Relaxed point defects in NSF (R-3)

Each is one defect in a periodic cell, named by the atoms that it adds and removes. Nearby atoms may have rearranged, and its site needn't be the most stable one. Unless it was free, the lattice is the bulk crystal's, which may come from another functional.

Fe in place of one S atom (F24FeN24S23, charge +3, atomic moments summing to 4.8 μB), loosely relaxed in r2SCAN+rVV10:
72
Lattice="-5.0342 -8.7195 0 5.0342 -8.7195 0 0 -5.813 12.2099" pbc="T T T"
N -0.949 -12.772 0.245
N 0.656 -7.211 0.161
N -1.428 -5.57 0.187
N 1.048 -4.584 0.201
S 1.705 -6.024 0.398
S -0.509 -4.266 0.373
S -0.915 -7.06 0.458
F -3.814 -7.515 0.706
F 0.396 -1.66 1.084
F 3.107 -8.637 1.199
F 1.871 -6.08 2.036
F -0.627 -4.069 1.999
F -0.919 -7.116 2.098
S 1.14 -16.179 2.328
N -0.417 -15.927 2.575
S -4.431 -10.181 2.689
N -3.427 -8.94 2.723
S 3.515 -8.348 2.75
S -0.938 -12.751 2.993
N 1.018 -10.35 2.971
N 0.599 -12.968 3.125
N -1.465 -11.292 3.076
S -0.503 -9.966 3.202
N 4.161 -9.764 3.163
S 1.682 -11.753 3.307
F 1.044 -4.285 4.322
F 0.732 -7.322 4.39
F -1.685 -5.276 4.378
F -0.619 -9.807 4.82
F 1.723 -11.754 4.942
N 1.449 -15.739 5.151
N 0.434 -15.304 5.266
F -1.323 -13.193 5.338
F -1.836 -16.54 5.835
S -4.012 -13.039 5.937
S -0.849 -18.824 6.018
N 0.63 -18.541 5.984
S 3.467 -14.085 6.005
S 0.604 -7.176 5.996
Fe -1.481 -14.784 6.235
N -0.91 -6.804 6.203
N 1.53 -5.83 6.227
N -0.517 -4.198 6.28
S -3.077 -9.482 6.67
F 0.774 -10.361 7.333
F 3.757 -10.112 7.549
F -0.523 -14.721 7.758
F -1.843 -11.821 7.835
F 1.674 -18.195 8.24
S 0.892 -10.47 8.939
N 1.391 -12.056 8.976
N 3.523 -14.312 9.142
N 0.485 -7.35 9.112
N -4.026 -13.469 9.349
S -1.087 -7.116 9.343
S -1.681 -11.518 9.439
N -0.599 -10.336 9.444
S -3.451 -14.961 9.456
S 0.54 -13.23 9.537
S 4.497 -13.088 9.492
N -0.964 -12.929 9.808
F 1.122 -16.231 10.215
F 0.459 -19.251 10.495
F -1.821 -17.37 10.468
F -1.184 -7.291 10.962
F -3.301 -15.12 11.067
F 4.296 -12.994 11.107
S 1.087 -16.246 11.865
S 0.562 -18.998 12.115
S -1.583 -17.152 12.074
N -0.477 -16.003 12.112
N 1.549 -17.746 12.171

Fe in place of one S atom (F24FeN24S23, charge -4), loosely relaxed in r2SCAN+rVV10:
72
Lattice="-5.0342 -8.7195 0 5.0342 -8.7195 0 0 -5.813 12.2099" pbc="T T T"
N -0.926 -12.746 0.001
N 1.522 -11.741 0.002
N 0.398 -7.18 0.075
S 1.492 -5.994 0.169
F 0.603 -1.863 1.253
F 0.49 -15.673 1.367
F 3.19 -8.198 1.579
F -1.569 -6.887 1.583
F 1.547 -5.883 1.857
N -1.473 -11.219 2.667
N -3.612 -8.929 2.774
F -0.198 -3.399 2.789
S 0.977 -16.207 2.92
N 0.53 -12.996 2.924
S -4.535 -10.437 2.891
S -0.546 -10.017 3.014
S 1.599 -11.896 3.138
N 1.008 -10.388 3.063
N 4.018 -9.974 3.128
S 3.412 -8.525 3.207
S -1.101 -12.738 3.292
N -0.561 -16.107 3.608
F -1.664 -5.596 4.23
F 0.653 -7.482 4.27
F 1.371 -4.699 4.497
F -0.79 -9.785 4.713
F 1.934 -11.89 4.836
F -1.083 -14.199 5.488
Fe -0.556 -15.876 5.745
N 1.086 -16.487 5.76
N -1.437 -17.391 5.925
S 0.481 -7.55 5.908
S -1.574 -5.646 5.859
S -3.909 -13.553 6.088
N -1.044 -7.139 6.074
N -0.454 -4.557 6.17
N 0.578 -18.955 6.35
N 1.456 -6.373 6.348
S -3.359 -9.049 6.35
S -1.011 -18.738 6.511
F 0.758 -13.149 7.044
F -1.709 -11.371 7.099
F 1.328 -10.349 7.292
F -0.54 -15.571 7.57
F 1.889 -17.62 8.119
F -1.088 -18.699 8.295
S 0.54 -13.299 8.662
S -1.557 -11.422 8.765
N -0.979 -12.914 8.89
S 1.115 -10.557 8.941
N -0.46 -10.299 8.979
N 3.519 -14.406 9.117
N 1.504 -12.084 9.125
N -4.076 -13.472 9.183
S 4.438 -13.111 9.257
N 0.505 -7.361 9.406
S -3.453 -14.903 9.509
S -1.057 -7.138 9.625
F 1.154 -15.905 10.344
F 0.708 -19.064 10.392
F -1.832 -17.069 10.413
F 4.277 -12.771 10.858
F -3.32 -14.797 11.153
F 3.897 -15.602 11.253
N -1.554 -11.319 11.591
N 0.978 -10.432 11.868
S 0.627 -18.862 12.034
S 1.013 -16.059 12.016
S -1.598 -17.129 12.07
S -1.174 -12.731 12.12
S -0.645 -9.979 12.126
N -0.55 -15.923 12.202
